Relaxed structures from a DFT study of interstitial Cu at the prismatic stacking fault on (11-20) in GaN (P63mc)

They can include metastable forms and reference structures, such as a clean host or a free molecule. Learned potentials proposed many of the starting structures, and made any amorphous part.

A guest at one site (CuGa120N120, charge +1), relaxed in r2SCAN:
241
Lattice="10.3685 0 0 0 11.0286 0 -2.5921 0 24.0629" pbc="T T T"
Ga 0.003 0.924 0.721
N 3.235 0.925 0.726
Ga 5.188 0.925 0.721
N 8.419 0.925 0.726
N 0.643 4.601 0.723
Ga 2.595 4.602 0.714
N 5.828 4.602 0.722
Ga 7.78 4.602 0.719
Ga 0.003 6.438 0.717
N 3.235 6.438 0.72
Ga 5.188 6.439 0.718
N 8.419 6.439 0.724
N 0.643 10.116 0.725
Ga 2.595 10.117 0.716
N 5.827 10.117 0.724
Ga 7.78 10.116 0.719
N 0.642 1.844 2.318
Ga 2.595 1.848 2.308
N 5.826 1.846 2.317
Ga 7.779 1.846 2.31
Ga 0.002 3.681 2.307
N 3.235 3.683 2.309
Ga 5.188 3.683 2.306
N 8.418 3.683 2.314
N 0.641 7.359 2.312
Ga 2.593 7.36 2.299
N 5.826 7.361 2.312
Ga 7.778 7.36 2.307
Ga 0 9.195 2.307
N 3.234 9.198 2.311
Ga 5.187 9.197 2.307
N 8.417 9.197 2.315
Ga 0 0.924 3.901
N 3.233 0.931 3.911
Ga 5.187 0.927 3.901
N 8.417 0.927 3.908
N 0.64 4.599 3.905
Ga 2.593 4.605 3.885
N 5.825 4.604 3.902
Ga 7.778 4.603 3.897
Ga -0.002 6.436 3.892
N 3.232 6.443 3.895
Ga 5.186 6.441 3.894
N 8.415 6.441 3.904
N 0.638 10.115 3.907
Ga 2.589 10.126 3.881
N 5.822 10.119 3.905
Ga 7.774 10.12 3.895
N 0.645 1.837 5.506
N 5.825 1.845 5.501
Ga 7.78 1.849 5.491
Ga 2.595 1.858 5.489
Ga -0.002 3.676 5.486
N 3.235 3.689 5.485
Ga 5.189 3.685 5.486
N 8.417 3.684 5.497
N 0.634 7.357 5.493
Ga 2.585 7.372 5.462
N 5.82 7.366 5.492
Ga 7.772 7.362 5.486
Ga -0.018 9.189 5.48
N 3.229 9.209 5.484
Ga 5.186 9.202 5.488
N 8.406 9.201 5.496
Ga 2.58 4.645 7.033
N 3.238 6.465 7.049
Ga 2.533 10.117 7.017
Ga -0.004 0.919 7.084
Ga 5.207 0.933 7.091
N 8.42 0.933 7.09
N 3.232 0.954 7.127
N 0.634 4.587 7.084
N 5.828 4.605 7.075
Ga 7.774 4.611 7.075
Ga -0.018 6.417 7.062
Ga 5.19 6.432 7.066
N 8.408 6.447 7.083
N 0.612 10.1 7.097
N 5.816 10.111 7.091
Ga 7.772 10.13 7.076
N 3.25 3.813 8.637
Ga 2.574 7.3 8.635
N 0.635 1.841 8.693
N 5.873 1.88 8.667
Ga 7.812 1.868 8.686
Ga 2.544 2.053 8.699
Ga -0.013 3.685 8.694
Ga 5.195 3.698 8.674
N 8.425 3.701 8.677
N 0.639 7.329 8.658
N 5.836 7.334 8.675
Ga 7.78 7.359 8.685
Ga -0.038 9.142 8.667
N 3.235 9.144 8.675
Ga 5.247 9.153 8.688
N 8.401 9.195 8.667
Cu 3.432 10.965 9.195
N 8.456 0.965 10.246
N 0.665 4.547 10.247
N 5.832 4.557 10.246
Ga 7.777 4.594 10.244
Ga 0 6.449 10.245
N 8.432 6.499 10.247
N 5.844 10.094 10.238
Ga 7.789 10.098 10.244
Ga 0.029 0.912 10.256
Ga 5.299 1.113 10.323
Ga 2.603 4.609 10.258
Ga 5.189 6.467 10.256
N 3.234 6.572 10.271
N 0.584 9.912 10.306
N 3.372 1.425 10.361
Ga 2.397 9.465 10.517
Ga 2.606 0.92 12.047
N 0.662 0.936 12.086
Ga 7.815 0.928 12.12
N 5.879 0.967 12.138
N 8.43 4.543 12.089
Ga 0.002 4.582 12.099
N 3.252 4.565 12.094
Ga 5.195 4.592 12.103
Ga 2.586 6.44 12.141
N 0.649 6.5 12.094
N 5.839 6.502 12.096
Ga 7.783 6.455 12.103
N 3.245 10.015 12.111
N 8.402 10.049 12.108
Ga 5.214 10.097 12.078
Ga -0.051 10.09 12.159
N 3.238 1.806 13.642
Ga 0.018 1.853 13.647
Ga 2.602 3.642 13.638
N 0.657 3.677 13.648
Ga 7.781 3.659 13.648
N 8.445 1.838 13.667
Ga 5.182 1.86 13.668
N 5.834 3.682 13.657
Ga -0.007 7.366 13.663
N 3.238 7.353 13.68
Ga 5.183 7.375 13.659
N 8.42 7.351 13.665
N 0.647 9.19 13.684
Ga 2.589 9.17 13.717
N 5.817 9.203 13.659
Ga 7.758 9.168 13.67
N 0.642 0.926 15.241
N 5.828 0.932 15.25
Ga 0.001 4.6 15.248
N 3.233 4.577 15.233
N 8.418 4.586 15.238
N 0.639 6.435 15.245
N 5.823 6.442 15.244
N 8.412 10.104 15.247
Ga 2.591 0.913 15.253
Ga 7.778 0.912 15.257
Ga 5.184 4.608 15.252
Ga 2.589 6.411 15.264
Ga 7.774 6.419 15.256
Ga -0.007 10.123 15.272
N 3.236 10.11 15.267
Ga 5.186 10.128 15.26
Ga 0.004 1.843 16.838
N 3.235 1.837 16.833
Ga 5.188 1.845 16.844
N 8.42 1.838 16.835
N 0.643 3.679 16.83
Ga 2.596 3.672 16.836
N 5.828 3.682 16.832
Ga 7.781 3.675 16.837
N 3.233 7.348 16.836
Ga 0.002 7.353 16.841
Ga 5.187 7.356 16.841
N 8.418 7.35 16.833
N 0.642 9.191 16.841
N 5.826 9.194 16.835
Ga 7.778 9.187 16.845
Ga 2.594 9.186 16.855
N 0.644 0.921 18.424
Ga 2.596 0.92 18.429
N 5.828 0.922 18.428
Ga 7.781 0.92 18.43
N -1.948 4.596 18.423
Ga 0.004 4.597 18.426
N 3.236 4.595 18.422
Ga 5.189 4.599 18.428
N 0.643 6.434 18.426
Ga 2.596 6.432 18.432
N 5.828 6.437 18.426
Ga 7.78 6.433 18.429
N -1.949 10.111 18.427
Ga 0.003 10.113 18.434
N 3.236 10.111 18.432
Ga 5.189 10.114 18.431
N -1.948 1.841 20.016
Ga 0.005 1.842 20.017
N 3.236 1.841 20.016
Ga 5.189 1.842 20.019
N 0.644 3.678 20.013
Ga 2.597 3.678 20.016
N 5.828 3.679 20.015
Ga 7.781 3.678 20.016
N -1.948 7.355 20.015
Ga 0.004 7.355 20.017
N 3.236 7.355 20.016
Ga 5.189 7.356 20.018
N 0.644 9.192 20.018
Ga 2.597 9.192 20.023
N 5.828 9.193 20.017
Ga 7.781 9.192 20.019
N 0.644 0.922 21.607
Ga 2.597 0.923 21.606
N 5.829 0.923 21.608
Ga 7.781 0.923 21.607
N -1.948 4.599 21.605
Ga 0.005 4.599 21.603
N 3.237 4.599 21.604
Ga 5.189 4.6 21.605
N 0.644 6.436 21.605
Ga 2.597 6.436 21.606
N 5.829 6.437 21.606
Ga 7.781 6.436 21.605
N -1.948 10.114 21.607
Ga 0.004 10.114 21.606
N 3.237 10.115 21.608
Ga 5.189 10.115 21.607
N -1.948 1.843 23.198
Ga 0.004 1.844 23.194
N 3.236 1.844 23.197
Ga 5.189 1.844 23.195
N 0.644 3.68 23.194
Ga 2.597 3.68 23.193
N 5.828 3.68 23.196
Ga 7.781 3.68 23.193
N -1.948 7.358 23.195
Ga 0.004 7.358 23.191
N 3.236 7.358 23.196
Ga 5.188 7.358 23.193
N 0.644 9.195 23.196
Ga 2.597 9.195 23.195
N 5.828 9.195 23.198
Ga 7.78 9.195 23.194

A guest at one site (CuGa120N120, charge +1), relaxed in r2SCAN:
241
Lattice="10.3685 0 0 0 11.0286 0 -2.5921 0 24.0629" pbc="T T T"
Ga -0.001 0.921 0.724
N 3.231 0.921 0.725
Ga 5.184 0.921 0.725
N 8.416 0.921 0.727
N 0.639 4.6 0.722
Ga 2.591 4.6 0.716
N 5.824 4.6 0.723
Ga 7.776 4.6 0.722
Ga -0.001 6.436 0.723
N 3.231 6.437 0.725
Ga 5.184 6.436 0.723
N 8.415 6.436 0.727
N 0.639 10.113 0.725
Ga 2.592 10.113 0.722
N 5.823 10.113 0.725
Ga 7.776 10.113 0.724
N 0.638 1.844 2.316
Ga 2.591 1.845 2.307
N 5.823 1.844 2.316
Ga 7.776 1.844 2.312
Ga -0.002 3.681 2.308
N 3.231 3.682 2.307
Ga 5.184 3.681 2.309
N 8.415 3.681 2.315
N 0.638 7.359 2.315
Ga 2.591 7.361 2.309
N 5.823 7.359 2.315
Ga 7.775 7.359 2.312
Ga -0.002 9.196 2.312
N 3.231 9.197 2.317
Ga 5.183 9.195 2.312
N 8.415 9.196 2.318
Ga -0.003 0.925 3.901
N 3.23 0.928 3.902
Ga 5.183 0.925 3.899
N 8.414 0.927 3.908
N 0.636 4.604 3.9
Ga 2.588 4.608 3.882
N 5.822 4.604 3.901
Ga 7.774 4.605 3.897
Ga -0.004 6.441 3.9
N 3.229 6.445 3.906
Ga 5.182 6.441 3.9
N 8.413 6.442 3.909
N 0.637 10.117 3.907
Ga 2.589 10.121 3.899
N 5.821 10.117 3.907
Ga 7.774 10.119 3.902
N 0.636 1.846 5.501
N 5.82 1.846 5.497
Ga 2.587 1.855 5.477
Ga 7.773 1.85 5.491
Ga -0.007 3.683 5.482
N 3.23 3.691 5.474
Ga 5.184 3.683 5.483
N 8.41 3.688 5.496
N 0.634 7.361 5.499
Ga 2.586 7.374 5.485
N 5.819 7.36 5.498
Ga 7.773 7.365 5.492
Ga -0.005 9.198 5.491
N 3.228 9.208 5.501
Ga 5.182 9.197 5.491
N 8.411 9.203 5.501
Ga 2.579 4.637 7.024
Ga -0.012 0.916 7.076
N 3.23 0.938 7.077
Ga 5.183 0.917 7.072
N 8.41 0.935 7.09
N 0.631 4.602 7.078
N 5.818 4.602 7.08
Ga 7.768 4.619 7.071
Ga -0.011 6.437 7.078
Ga 5.176 6.436 7.075
N 3.222 6.471 7.092
N 8.408 6.453 7.093
N 0.634 10.114 7.09
Ga 2.581 10.137 7.072
N 5.818 10.111 7.091
Ga 7.769 10.13 7.078
Ga 2.573 1.875 8.63
N 3.234 3.71 8.609
N 0.64 1.841 8.68
N 5.833 1.844 8.665
Ga 7.78 1.863 8.681
Ga -0.018 3.666 8.659
Ga 5.189 3.673 8.663
N 8.414 3.689 8.665
N 0.642 7.365 8.677
Ga 2.582 7.415 8.673
N 5.818 7.359 8.673
Ga 7.766 7.382 8.68
Ga -0.008 9.189 8.678
N 3.236 9.241 8.688
Ga 5.183 9.185 8.679
N 8.418 9.205 8.673
Ga 2.52 4.709 10.085
Ga -0.002 0.939 10.247
Ga 5.246 0.922 10.226
N 8.425 0.981 10.249
N 5.837 4.548 10.232
N 0.617 4.571 10.213
Ga 7.784 4.588 10.228
Ga -0.026 6.476 10.235
N 3.241 6.518 10.243
Ga 5.197 6.451 10.232
N 8.411 6.505 10.245
N 0.65 10.064 10.246
N 5.834 10.052 10.245
Ga 7.782 10.095 10.237
N 3.271 1.057 10.262
Ga 2.579 10.103 10.253
Cu 3.394 2.758 11.166
N 0.617 0.945 12.119
Ga 7.784 0.928 12.105
N 5.837 0.968 12.101
N 3.271 4.459 12.07
N 8.425 4.535 12.083
Ga -0.002 4.576 12.086
Ga 5.247 4.594 12.106
Ga 2.579 6.441 12.079
Ga 7.782 6.449 12.096
N 0.65 6.481 12.086
N 5.834 6.492 12.087
N 3.241 10.026 12.089
N 8.411 10.04 12.088
Ga -0.026 10.069 12.097
Ga 5.197 10.093 12.1
Ga 2.52 0.807 12.248
N 3.236 7.303 13.644
Ga -0.018 1.849 13.673
N 3.234 1.806 13.723
Ga 5.189 1.843 13.67
N 8.414 1.827 13.668
Ga 2.573 3.641 13.702
N 0.64 3.675 13.652
N 5.833 3.672 13.668
Ga 7.78 3.653 13.651
N 8.418 7.34 13.659
Ga -0.008 7.355 13.654
Ga 5.183 7.359 13.653
Ga 2.582 9.13 13.66
N 0.642 9.18 13.655
N 5.818 9.185 13.659
Ga 7.766 9.162 13.652
N 8.41 4.58 15.242
N 0.634 6.431 15.242
N 5.818 6.433 15.242
N 3.222 10.074 15.24
N 8.408 10.091 15.239
N 0.631 0.914 15.254
Ga 2.579 0.879 15.308
N 5.818 0.913 15.253
Ga 7.768 0.897 15.261
Ga -0.012 4.599 15.256
N 3.23 4.577 15.256
Ga 5.183 4.599 15.261
Ga 2.581 6.407 15.261
Ga 7.769 6.414 15.254
Ga -0.011 10.107 15.254
Ga 5.176 10.108 15.258
Ga -0.007 1.832 16.85
N 8.41 1.828 16.836
N 0.636 3.67 16.831
N 5.82 3.67 16.836
Ga 7.773 3.665 16.841
Ga -0.005 7.347 16.841
N 3.228 7.337 16.832
Ga 5.182 7.347 16.842
N 8.411 7.342 16.831
N 0.634 9.183 16.833
Ga 2.586 9.171 16.848
N 5.819 9.184 16.835
Ga 7.773 9.179 16.841
N 3.23 1.825 16.858
Ga 5.184 1.832 16.85
Ga 2.588 3.661 16.855
N 0.636 0.912 18.431
Ga 2.588 0.907 18.45
N 5.822 0.912 18.432
Ga 7.774 0.91 18.435
N -1.955 4.588 18.424
Ga -0.003 4.591 18.431
N 3.23 4.588 18.43
Ga 5.183 4.591 18.434
N 0.637 6.427 18.425
Ga 2.589 6.424 18.434
N 5.821 6.428 18.426
Ga 7.774 6.426 18.431
N -1.956 10.102 18.424
Ga -0.004 10.104 18.432
N 3.229 10.099 18.426
Ga 5.182 10.104 18.433
N -1.954 1.834 20.017
Ga -0.002 1.835 20.024
N 3.231 1.834 20.025
Ga 5.184 1.835 20.025
N 0.638 3.672 20.015
Ga 2.591 3.671 20.025
N 5.823 3.672 20.018
Ga 7.775 3.671 20.02
N -1.954 7.348 20.014
Ga -0.002 7.349 20.02
N 3.231 7.347 20.015
Ga 5.183 7.349 20.021
N 0.638 9.186 20.017
Ga 2.591 9.184 20.023
N 5.823 9.186 20.018
Ga 7.775 9.185 20.021
N 0.639 0.916 21.609
Ga 2.591 0.916 21.616
N 5.824 0.916 21.611
Ga 7.776 0.916 21.611
N -1.953 4.594 21.605
Ga -0.001 4.595 21.607
N 3.232 4.595 21.608
Ga 5.184 4.594 21.609
N 0.639 6.431 21.607
Ga 2.592 6.431 21.61
N 5.823 6.431 21.608
Ga 7.776 6.431 21.609
N -1.953 10.108 21.606
Ga -0.001 10.108 21.609
N 3.231 10.108 21.607
Ga 5.184 10.108 21.61
N -1.953 1.84 23.198
Ga -0.001 1.839 23.197
N 3.232 1.84 23.2
Ga 5.184 1.839 23.199
N 0.64 3.676 23.195
Ga 2.592 3.676 23.198
N 5.824 3.676 23.198
Ga 7.776 3.676 23.196
N -1.953 7.354 23.196
Ga 0 7.354 23.196
N 3.232 7.354 23.197
Ga 5.184 7.354 23.198
N 0.639 9.191 23.198
Ga 2.592 9.19 23.199
N 5.824 9.19 23.199
Ga 7.776 9.191 23.198

A guest at one site (CuGa120N120, charge +1), relaxed in r2SCAN:
241
Lattice="10.3685 0 0 0 11.0286 0 -2.5921 0 24.0629" pbc="T T T"
Ga 0.004 0.917 0.713
N 3.237 0.917 0.72
Ga 5.189 0.918 0.719
N 8.42 0.918 0.719
N 0.644 4.596 0.721
Ga 2.597 4.596 0.721
N 5.829 4.596 0.724
Ga 7.781 4.596 0.721
Ga 0.004 6.432 0.719
N 3.236 6.433 0.722
Ga 5.189 6.433 0.721
N 8.42 6.433 0.721
N 0.644 10.109 0.721
Ga 2.597 10.11 0.72
N 5.828 10.11 0.723
Ga 7.781 10.109 0.72
N 0.644 1.836 2.304
Ga 2.597 1.836 2.305
N 5.827 1.836 2.312
Ga 7.779 1.836 2.305
Ga 0.004 3.672 2.304
N 3.236 3.673 2.312
Ga 5.188 3.673 2.309
N 8.42 3.673 2.313
N 0.644 7.349 2.314
N 5.828 7.35 2.315
Ga 2.596 7.351 2.309
Ga 7.78 7.35 2.309
Ga 0.003 9.185 2.306
N 3.235 9.187 2.312
Ga 5.188 9.187 2.309
N 8.42 9.187 2.312
Ga 0.001 0.909 3.879
N 3.235 0.913 3.898
Ga 5.187 0.912 3.894
N 8.418 0.914 3.897
N 0.643 4.589 3.899
Ga 2.596 4.592 3.896
N 5.826 4.59 3.905
Ga 7.778 4.592 3.898
Ga 0.002 6.425 3.895
N 3.234 6.429 3.903
Ga 5.187 6.427 3.898
N 8.418 6.429 3.904
N 0.642 10.101 3.903
Ga 2.595 10.105 3.896
N 5.826 10.104 3.905
Ga 7.778 10.105 3.897
N 0.643 1.827 5.471
Ga 2.596 1.834 5.479
N 5.823 1.829 5.493
Ga 7.774 1.834 5.479
Ga 0 3.663 5.474
N 3.233 3.672 5.493
Ga 5.186 3.667 5.488
N 8.417 3.671 5.497
N 0.641 7.338 5.497
Ga 2.595 7.349 5.488
N 5.824 7.343 5.498
Ga 7.776 7.348 5.487
Ga -0.001 9.172 5.481
N 3.232 9.186 5.495
Ga 5.186 9.181 5.489
N 8.416 9.185 5.496
Ga -0.008 0.881 7.021
N 3.231 0.915 7.076
Ga 5.181 0.898 7.068
N 8.412 0.915 7.075
N 0.643 4.579 7.073
Ga 2.596 4.6 7.069
N 5.823 4.582 7.087
Ga 7.77 4.601 7.073
Ga -0.006 6.408 7.068
N 3.231 6.435 7.088
Ga 5.182 6.416 7.075
N 8.415 6.432 7.087
N 0.635 10.075 7.089
Ga 2.588 10.11 7.071
N 5.821 10.093 7.09
Ga 7.77 10.108 7.075
N 0.646 1.807 8.606
Ga -0.014 3.642 8.627
Ga 2.602 1.845 8.659
N 5.827 1.828 8.661
Ga 7.764 1.851 8.656
N 3.246 3.673 8.662
Ga 5.193 3.654 8.678
N 8.421 3.676 8.677
N 0.649 7.305 8.685
N 5.831 7.341 8.67
Ga 2.596 7.361 8.676
Ga 7.774 7.357 8.675
Ga -0.005 9.131 8.669
N 3.231 9.187 8.67
Ga 5.178 9.164 8.677
N 8.423 9.181 8.673
Ga -0.067 0.808 10.081
Ga 5.197 0.93 10.224
N 8.398 0.946 10.21
N 3.25 0.969 10.229
N 5.838 4.536 10.246
Ga 2.659 4.595 10.223
Ga 7.78 4.578 10.243
Ga -0.009 6.443 10.25
N 3.247 6.493 10.242
Ga 5.195 6.451 10.233
N 8.431 6.482 10.243
N 0.654 10.028 10.24
N 5.824 10.041 10.241
Ga 2.609 10.095 10.229
Ga 7.755 10.07 10.232
N 0.683 4.461 10.259
Cu 0.806 2.759 11.163
Ga 2.659 0.924 12.103
Ga 7.78 0.941 12.082
N 5.838 0.983 12.08
N 0.683 1.058 12.067
N 3.25 4.549 12.097
Ga 5.197 4.589 12.101
N 8.398 4.573 12.116
N 0.654 6.52 12.086
Ga 2.609 6.453 12.097
N 5.824 6.506 12.085
Ga 7.755 6.477 12.094
Ga -0.009 10.105 12.076
N 3.247 10.054 12.084
Ga 5.195 10.097 12.093
N 8.431 10.065 12.083
Ga -0.067 4.711 12.245
N 8.421 1.842 13.649
Ga 5.193 1.864 13.648
Ga 5.178 7.384 13.649
N 0.649 9.242 13.641
N 3.246 1.846 13.664
Ga -0.014 1.876 13.699
N 0.647 3.711 13.72
Ga 2.602 3.674 13.667
N 5.827 3.691 13.665
Ga 7.764 3.668 13.67
Ga -0.005 7.416 13.657
N 3.231 7.36 13.656
N 8.423 7.366 13.652
Ga 2.596 9.187 13.65
N 5.831 9.206 13.656
Ga 7.774 9.191 13.651
N 5.823 0.937 15.239
N 3.231 4.604 15.25
N 0.635 6.472 15.237
N 5.821 6.455 15.236
N 3.231 10.113 15.238
N 8.415 10.115 15.239
N 0.643 0.94 15.252
Ga 2.596 0.919 15.257
Ga 7.77 0.918 15.253
Ga -0.008 4.638 15.305
Ga 5.181 4.62 15.258
N 8.412 4.604 15.251
Ga 2.588 6.438 15.254
Ga 7.77 6.439 15.25
Ga -0.006 10.139 15.257
Ga 5.182 10.132 15.251
N 3.233 1.847 16.833
N 8.417 1.848 16.828
Ga 5.186 1.852 16.838
Ga 2.596 3.685 16.847
N 5.823 3.689 16.833
Ga 7.774 3.685 16.846
Ga -0.001 7.375 16.844
N 3.232 7.362 16.831
Ga 5.186 7.367 16.837
N 8.416 7.362 16.83
N 0.641 9.209 16.828
Ga 2.595 9.199 16.838
N 5.824 9.204 16.828
Ga 7.776 9.199 16.838
Ga 0 1.856 16.852
N 0.643 3.692 16.855
N 0.643 0.93 18.427
Ga 2.596 0.926 18.431
N 5.826 0.929 18.421
Ga 7.778 0.927 18.427
N -1.951 4.605 18.428
Ga 0.001 4.61 18.447
N 3.235 4.605 18.429
Ga 5.187 4.607 18.432
N 0.642 6.447 18.423
Ga 2.595 6.442 18.43
N 5.826 6.444 18.421
Ga 7.778 6.442 18.428
N -1.95 10.118 18.422
Ga 0.002 10.122 18.43
N 3.234 10.118 18.423
Ga 5.187 10.12 18.428
N -1.949 1.846 20.012
Ga 0.004 1.847 20.022
N 3.236 1.846 20.015
Ga 5.188 1.846 20.017
N 0.644 3.683 20.022
Ga 2.597 3.683 20.021
N 5.827 3.683 20.014
Ga 7.779 3.682 20.02
N -1.949 7.36 20.013
Ga 0.004 7.362 20.02
N 3.235 7.36 20.015
Ga 5.188 7.361 20.017
N 0.644 9.198 20.012
Ga 2.596 9.197 20.017
N 5.828 9.198 20.011
Ga 7.78 9.197 20.016
N 0.645 0.923 21.604
Ga 2.597 0.923 21.606
N 5.828 0.923 21.602
Ga 7.781 0.923 21.603
N -1.948 4.601 21.606
Ga 0.004 4.602 21.612
N 3.237 4.601 21.607
Ga 5.189 4.601 21.608
N 0.644 6.438 21.604
Ga 2.597 6.438 21.607
N 5.828 6.438 21.603
Ga 7.781 6.438 21.605
N -1.948 10.115 21.604
Ga 0.005 10.115 21.607
N 3.236 10.115 21.605
Ga 5.189 10.115 21.605
N -1.948 1.841 23.191
Ga 0.005 1.841 23.195
N 3.237 1.841 23.195
Ga 5.189 1.841 23.193
N 0.645 3.678 23.197
Ga 2.597 3.678 23.196
N 5.829 3.678 23.194
Ga 7.781 3.678 23.194
N -1.948 7.355 23.195
Ga 0.005 7.356 23.196
N 3.237 7.355 23.196
Ga 5.189 7.355 23.195
N 0.644 9.192 23.193
Ga 2.597 9.192 23.194
N 5.829 9.192 23.193
Ga 7.781 9.192 23.193

A guest at one site (CuGa120N120, charge +1), relaxed in r2SCAN:
241
Lattice="10.3685 0 0 0 11.0286 0 -2.5921 0 24.0629" pbc="T T T"
Ga -0.001 0.922 0.728
N 3.231 0.923 0.731
Ga 5.184 0.923 0.73
N 8.415 0.922 0.729
N 0.639 4.599 0.733
Ga 2.591 4.6 0.732
N 5.823 4.6 0.733
Ga 7.775 4.599 0.731
Ga -0.001 6.436 0.727
N 3.231 6.437 0.729
Ga 5.184 6.437 0.729
N 8.415 6.436 0.728
N 0.639 10.114 0.725
Ga 2.592 10.115 0.728
N 5.823 10.114 0.729
Ga 7.776 10.114 0.727
N 0.638 1.84 2.321
Ga 2.591 1.842 2.319
N 5.823 1.841 2.322
Ga 7.775 1.84 2.317
Ga -0.001 3.676 2.319
N 3.23 3.679 2.323
Ga 5.183 3.678 2.32
N 8.415 3.677 2.322
N 0.639 7.354 2.318
Ga 2.591 7.356 2.316
N 5.823 7.355 2.321
Ga 7.775 7.354 2.317
Ga -0.001 9.191 2.31
N 3.231 9.193 2.318
Ga 5.184 9.192 2.316
N 8.415 9.191 2.317
Ga -0.002 0.916 3.904
N 3.229 0.922 3.911
Ga 5.182 0.918 3.906
N 8.414 0.918 3.91
N 0.637 4.592 3.916
Ga 2.59 4.599 3.909
N 5.821 4.595 3.915
Ga 7.773 4.595 3.908
Ga -0.003 6.429 3.901
N 3.23 6.435 3.908
Ga 5.183 6.433 3.906
N 8.414 6.432 3.909
N 0.639 10.109 3.901
Ga 2.592 10.113 3.903
N 5.822 10.11 3.911
Ga 7.774 10.109 3.903
N 0.635 1.833 5.504
Ga 2.588 1.843 5.495
N 5.819 1.836 5.503
Ga 7.771 1.837 5.494
Ga -0.005 3.667 5.498
N 3.226 3.681 5.508
Ga 5.18 3.674 5.499
N 8.411 3.674 5.505
N 0.637 7.343 5.497
N 5.821 7.348 5.504
Ga 7.773 7.35 5.495
Ga 2.591 7.356 5.491
Ga -0.003 9.181 5.476
N 3.231 9.193 5.498
Ga 5.184 9.186 5.495
N 8.414 9.187 5.497
Ga -0.007 0.903 7.079
N 3.222 0.933 7.095
Ga 5.173 0.907 7.077
N 8.411 0.916 7.089
N 0.63 4.572 7.109
Ga 2.582 4.61 7.085
N 5.815 4.585 7.102
Ga 7.766 4.597 7.083
Ga -0.009 6.41 7.07
N 3.227 6.442 7.088
Ga 5.178 6.422 7.082
N 8.41 6.43 7.092
N 0.643 10.1 7.064
Ga 2.594 10.124 7.074
N 5.821 10.103 7.093
Ga 7.77 10.11 7.077
Ga 0.007 9.156 8.619
N 0.622 1.8 8.698
N 5.824 1.836 8.67
Ga 7.764 1.835 8.666
Ga 2.569 1.859 8.681
Ga -0.007 3.63 8.685
N 3.213 3.687 8.689
Ga 5.159 3.655 8.682
N 8.417 3.658 8.681
N 0.635 7.319 8.665
N 5.841 7.35 8.673
Ga 2.585 7.379 8.668
Ga 7.782 7.365 8.679
N 3.25 9.199 8.666
Ga 5.19 9.171 8.682
N 8.428 9.193 8.669
Ga 5.174 0.933 10.216
N 3.243 0.996 10.236
Ga 7.723 4.564 10.21
Ga -0.026 6.384 10.218
N 8.41 6.436 10.234
N 3.262 6.508 10.218
Ga 5.202 6.456 10.23
N 0.707 10.023 10.194
Ga 2.647 10.122 10.226
Ga -0.001 0.857 10.27
N 8.4 0.938 10.251
N 0.659 4.539 10.282
N 5.793 4.53 10.253
Ga 2.621 4.607 10.255
N 5.825 10.06 10.256
Ga 7.771 10.053 10.259
Ga 0.133 8.983 11.706
N 0.675 7.09 11.886
N 8.596 9.574 11.933
Ga 7.706 1.22 12.009
N 0.651 1.427 12.001
Ga -0.077 4.06 11.957
Ga 2.59 6.596 12.038
Ga 2.553 1.016 12.075
N 5.827 1.024 12.083
N 8.42 4.423 12.051
N 3.194 4.639 12.116
Ga 5.152 4.621 12.11
Ga 7.809 6.426 12.087
N 5.862 6.495 12.089
N 3.221 10.117 12.107
Ga 5.175 10.116 12.099
Cu -0.609 10.995 12.614
Ga 5.189 7.383 13.642
Ga 7.792 9.104 13.609
N 5.848 9.212 13.642
N 3.218 1.88 13.661
Ga 5.154 1.881 13.663
N 8.411 1.864 13.681
Ga 2.588 3.718 13.662
N 5.801 3.708 13.666
Ga 7.735 3.701 13.69
N 0.64 3.784 13.692
Ga -0.006 7.336 13.735
N 8.43 7.258 13.695
N 3.243 7.389 13.655
N 0.641 9.203 13.671
Ga 2.579 9.218 13.667
Ga 0.027 1.96 13.776
N 5.806 0.943 15.24
N 5.805 6.458 15.249
Ga -0.01 10.137 15.24
Ga 5.186 10.129 15.246
N 8.401 10.094 15.201
Ga 2.604 0.936 15.261
Ga 7.748 0.899 15.255
N 0.648 0.952 15.281
Ga -0.026 4.644 15.291
N 3.222 4.614 15.262
Ga 5.165 4.625 15.273
N 8.398 4.587 15.271
N 0.658 6.446 15.275
Ga 7.747 6.413 15.291
Ga 2.61 6.451 15.253
N 3.236 10.132 15.25
N 8.407 1.828 16.832
N 3.227 1.858 16.844
Ga 5.177 1.853 16.849
N 0.628 3.693 16.845
N 5.815 3.689 16.842
N 3.226 7.375 16.839
Ga 5.177 7.375 16.849
N 8.414 7.358 16.843
N 0.633 9.22 16.83
Ga 2.589 9.212 16.842
N 5.823 9.209 16.83
Ga 7.773 9.195 16.83
Ga -0.009 1.857 16.878
Ga 2.583 3.693 16.853
Ga 7.764 3.666 16.863
Ga -0.001 7.384 16.861
N 0.637 0.931 18.443
Ga 2.59 0.932 18.44
N 5.819 0.93 18.429
Ga 7.77 0.92 18.439
N -1.958 4.601 18.434
Ga -0.005 4.612 18.447
N 3.226 4.611 18.435
Ga 5.178 4.609 18.441
N 0.636 6.449 18.432
Ga 2.59 6.449 18.436
N 5.82 6.446 18.428
Ga 7.772 6.44 18.442
N -1.956 10.114 18.418
Ga -0.004 10.124 18.437
N 3.228 10.124 18.43
Ga 5.181 10.122 18.432
N -1.956 1.845 20.02
Ga -0.003 1.85 20.036
Ga 5.181 1.849 20.027
N 3.229 1.851 20.024
N 0.637 3.687 20.025
Ga 2.59 3.687 20.03
N 5.821 3.686 20.022
Ga 7.773 3.683 20.031
N -1.954 7.36 20.023
Ga -0.002 7.365 20.031
N 3.229 7.365 20.022
Ga 5.182 7.363 20.026
N 0.637 9.201 20.018
Ga 2.59 9.201 20.025
N 5.822 9.2 20.015
Ga 7.774 9.197 20.02
N 0.638 0.926 21.616
Ga 2.591 0.927 21.616
N 5.822 0.926 21.611
Ga 7.774 0.924 21.615
N -1.954 4.602 21.615
Ga -0.002 4.605 21.62
N 3.23 4.605 21.615
Ga 5.182 4.604 21.617
N 0.639 6.441 21.612
Ga 2.591 6.442 21.615
N 5.822 6.441 21.61
Ga 7.774 6.439 21.616
N -1.954 10.116 21.606
Ga -0.001 10.118 21.614
N 3.23 10.119 21.611
Ga 5.183 10.118 21.612
N -1.954 1.844 23.202
Ga -0.001 1.845 23.207
N 3.231 1.845 23.204
Ga 5.183 1.844 23.204
N 0.639 3.682 23.204
Ga 2.591 3.682 23.206
N 5.823 3.681 23.203
Ga 7.775 3.681 23.206
N -1.953 7.358 23.202
Ga -0.001 7.359 23.204
N 3.231 7.36 23.203
Ga 5.183 7.359 23.203
N 0.639 9.196 23.2
Ga 2.592 9.196 23.202
N 5.823 9.196 23.198
Ga 7.776 9.195 23.199
